Relaxed point defects in Ba2ErBiO6 (C2/m)

Each is one defect in a periodic cell, named by the atoms that it adds and removes. Nearby atoms may have rearranged, and its site needn't be the most stable one. Unless it was free, the lattice is the bulk crystal's, which may come from another functional.

Zr in place of one Bi atom (Ba12Bi5Er6O36Zr, charge -1), loosely relaxed in r2SCAN:
60
Lattice="10.4661 0 0.0008 5.2331 -9.0648 0.0004 -3.4364 0 -9.8983" pbc="T T T"
Er 12.261 -9.058 -9.887
Er 7.036 -6.042 -9.891
Er 1.796 -3.028 -9.885
O 3.737 -3.026 -8.86
O -1.497 -0.003 -8.863
O 8.942 -6.047 -8.84
Ba 8.791 -9.012 -8.631
Ba 3.473 -6.042 -8.636
Ba 8.792 -3.072 -8.627
O 6.296 -7.584 -8.514
O 11.522 -7.526 -8.53
O 1.046 -4.552 -8.528
O 6.307 -4.493 -8.514
O 1.071 -1.474 -8.514
O 6.292 -1.537 -8.511
Bi 5.273 -9.063 -7.423
Zr 10.507 -6.043 -7.421
Bi 5.274 -3.022 -7.422
O 4.237 -7.591 -6.331
O 9.499 -7.534 -6.316
O 9.49 -4.558 -6.315
O 4.248 -4.5 -6.331
O -0.979 -1.481 -6.332
O 4.243 -1.545 -6.331
Ba 12.219 -9.011 -6.212
Ba 7.075 -6.042 -6.214
Ba 1.751 -3.074 -6.214
O 6.808 -9.055 -5.982
O 1.606 -6.035 -6.005
O 6.809 -3.016 -5.98
Er 8.751 -9.057 -4.959
Er 3.51 -6.043 -4.952
Er 8.752 -3.027 -4.959
O 5.47 -6.046 -3.918
O 10.684 -3.026 -3.908
O 5.45 -0.003 -3.909
Ba 10.494 -6.041 -3.763
Ba 5.244 -9.059 -3.696
Ba 5.242 -3.023 -3.697
O 13.247 -7.575 -3.559
O 8.018 -7.527 -3.563
O 8.01 -4.551 -3.56
O 2.79 -4.505 -3.561
O 2.785 -1.54 -3.552
O 8.026 -1.476 -3.552
Bi 12.225 -9.061 -2.472
Bi 6.991 -6.043 -2.472
Bi 1.76 -3.024 -2.473
O 11.194 -7.579 -1.386
O 5.971 -7.534 -1.386
O 5.964 -4.556 -1.385
O 11.201 -4.508 -1.385
O 0.723 -1.546 -1.395
O 5.963 -1.479 -1.395
Ba 8.734 -9.059 -1.249
Ba 3.49 -6.043 -1.186
Ba 8.736 -3.023 -1.245
O 13.765 -9.058 -1.035
O 8.515 -6.038 -1.029
O 3.299 -3.016 -1.035

Zr in place of one Bi atom (Ba12Bi5Er6O36Zr, charge +1), loosely relaxed in r2SCAN:
60
Lattice="10.4661 0 0.0008 5.2331 -9.0648 0.0004 -3.4364 0 -9.8983" pbc="T T T"
Er 7.062 -6.042 -9.891
Ba 8.755 -9.043 -8.762
O 8.945 -6.046 -8.777
O 3.689 -2.989 -8.801
Ba 8.755 -3.042 -8.766
O -1.545 -0.043 -8.801
Ba 3.605 -6.042 -8.7
O 6.19 -7.561 -8.563
O 6.197 -4.522 -8.561
O 6.329 -1.607 -8.614
O 1.102 -1.41 -8.613
O 11.405 -7.657 -8.461
O 0.932 -4.424 -8.463
Zr 10.645 -6.042 -7.573
Bi 5.29 -2.982 -7.441
Bi 0.057 -0.039 -7.441
O -0.841 -1.672 -6.393
O 4.388 -1.351 -6.393
O 4.289 -7.645 -6.277
O 4.294 -4.441 -6.275
Ba 6.792 -6.044 -6.241
Ba 1.871 -2.953 -6.23
Ba 7.102 -0.065 -6.226
O 6.9 -9.015 -6.073
O 1.617 -6.038 -6.08
O 6.902 -3.064 -6.075
O 9.331 -6.81 -5.961
O 9.329 -5.295 -5.955
Er 3.469 -6.042 -4.977
Er 8.733 -9.029 -4.897
Er 8.732 -3.053 -4.893
O 10.689 -8.989 -3.946
O 10.692 -3.107 -3.95
O 5.401 -6.047 -3.845
Ba 5.256 -9.017 -3.693
Ba 5.257 -3.064 -3.694
O 2.793 -1.563 -3.694
O 8.034 -1.452 -3.693
O 13.233 -7.56 -3.575
Ba 10.554 -6.044 -3.614
O 2.775 -4.519 -3.575
O 7.921 -7.6 -3.497
O 7.914 -4.479 -3.496
Bi 1.772 -3.014 -2.518
Bi 7.006 -0.004 -2.519
Bi 6.981 -6.042 -2.449
O 0.788 -1.515 -1.439
O 6.031 -1.508 -1.438
O 11.265 -7.622 -1.323
O 5.974 -7.489 -1.294
Ba 3.491 -6.042 -1.298
O 5.966 -4.598 -1.295
O 11.27 -4.467 -1.325
Ba 8.739 -9.052 -1.218
Ba 8.741 -3.031 -1.218
O 8.575 -6.037 -1.087
O 3.346 -2.965 -1.126
O 8.578 -0.043 -1.125
Er 5.237 -3.012 -0.018
Er 0.004 -0.007 -0.019

Zr in place of one Bi atom (Ba12Bi5Er6O36Zr, atomic moments summing to 0.8 μB), loosely relaxed in r2SCAN:
60
Lattice="10.4661 0 0.0008 5.2331 -9.0648 0.0004 -3.4364 0 -9.8983" pbc="T T T"
O 3.726 -9.061 -8.851
O 8.936 -6.049 -8.816
O 3.724 -3.04 -8.849
Ba 3.504 -6.042 -8.645
Ba 8.78 -3.021 -8.637
Ba 3.547 -0.002 -8.637
O 6.294 -7.582 -8.518
O 11.507 -7.521 -8.529
O 1.031 -4.556 -8.53
O 6.306 -4.495 -8.516
O 1.061 -1.476 -8.518
O 6.283 -1.536 -8.518
Bi 5.273 -9.06 -7.421
Zr 10.505 -6.042 -7.423
Bi 5.273 -3.023 -7.423
O 4.238 -7.59 -6.328
O 9.513 -7.527 -6.316
O 9.502 -4.563 -6.316
O 4.251 -4.5 -6.326
O -0.969 -1.485 -6.327
O 4.252 -1.542 -6.327
Ba 7.042 -6.043 -6.196
Ba 1.765 -3.016 -6.21
Ba 6.999 -0.001 -6.209
O 6.822 -9.044 -5.995
O 1.607 -6.034 -6.028
O 6.821 -3.023 -5.994
Er 8.747 -9.063 -4.946
Er 3.533 -6.043 -4.946
Er 8.747 -3.02 -4.946
O 10.679 -9.059 -3.905
O 5.461 -6.048 -3.908
O 10.68 -3.039 -3.904
Ba 5.251 -9.057 -3.702
Ba 10.477 -6.042 -3.728
Ba 5.249 -3.026 -3.697
O 13.225 -7.572 -3.578
O 8.016 -7.526 -3.565
O 8.006 -4.551 -3.564
O 2.768 -4.508 -3.579
O 2.781 -1.546 -3.557
O 8.026 -1.468 -3.555
Bi 12.223 -9.06 -2.472
Bi 6.991 -6.042 -2.475
Bi 1.759 -3.024 -2.472
O 11.215 -7.576 -1.366
O 5.978 -7.532 -1.38
O 5.967 -4.56 -1.378
O 11.223 -4.512 -1.366
O 0.724 -1.55 -1.393
O 5.97 -1.475 -1.39
Ba 8.736 -9.061 -1.248
Ba 3.503 -6.041 -1.215
Ba 8.733 -3.026 -1.244
O 13.77 -9.045 -1.041
O 8.519 -6.038 -1.038
O 3.304 -3.025 -1.041
Er 10.448 -6.041 -0.002
Er 5.235 -3.02 0
Er 0.002 0.001 0.001

Zr in place of one Bi atom (Ba12Bi5Er6O36Zr, charge +2, atomic moments summing to 0.8 μB), loosely relaxed in r2SCAN:
60
Lattice="10.4661 0 0.0008 5.2331 -9.0648 0.0004 -3.4364 0 -9.8983" pbc="T T T"
Er 7.049 -6.041 -9.887
O 3.662 -3 -8.764
Ba 8.743 -2.994 -8.768
O -1.565 -0.043 -8.773
Ba 3.514 -0.023 -8.77
Ba 3.611 -6.043 -8.705
O 8.921 -6.05 -8.731
O 6.159 -7.551 -8.571
O 6.176 -4.521 -8.57
O 6.289 -1.596 -8.626
O 1.082 -1.406 -8.623
O 11.392 -7.646 -8.474
O 0.88 -4.409 -8.472
Zr 10.663 -6.039 -7.572
Bi 5.287 -2.979 -7.433
Bi 0.055 -0.039 -7.434
O -0.821 -1.664 -6.366
O 4.4 -1.355 -6.37
O 4.296 -7.643 -6.264
O 4.313 -4.44 -6.254
Ba 6.778 -6.043 -6.222
Ba 1.876 -2.944 -6.212
Ba 7.109 -0.081 -6.211
O 6.92 -8.995 -6.098
O 1.627 -6.011 -6.095
O 6.924 -3.063 -6.102
O 9.352 -6.791 -5.96
O 9.34 -5.301 -5.952
Er 3.477 -6.04 -4.969
Er 8.728 -9.033 -4.889
Er 8.728 -3.047 -4.886
O 10.671 -8.985 -3.92
O 10.672 -3.12 -3.919
O 5.378 -6.049 -3.815
Ba 5.257 -9.029 -3.692
Ba 5.255 -3.053 -3.694
O 2.763 -1.557 -3.698
O 8.019 -1.444 -3.701
O 13.199 -7.554 -3.592
Ba 10.559 -6.044 -3.574
O 2.758 -4.517 -3.584
O 7.92 -7.577 -3.516
O 7.89 -4.477 -3.506
Bi 6.979 -6.04 -2.45
Bi 1.77 -3.015 -2.514
Bi 7.002 -0.003 -2.515
O 0.795 -1.525 -1.421
O 6.054 -1.508 -1.419
O 11.284 -7.618 -1.298
O 6.008 -7.497 -1.283
Ba 3.495 -6.043 -1.316
O 5.982 -4.61 -1.269
O 11.3 -4.474 -1.297
Ba 8.731 -9.053 -1.216
Ba 8.73 -3.023 -1.212
O 8.597 -6.031 -1.113
O 3.361 -2.966 -1.146
O 8.595 -0.022 -1.148
Er 5.234 -3.008 -0.02
Er 0.004 -0.01 -0.022
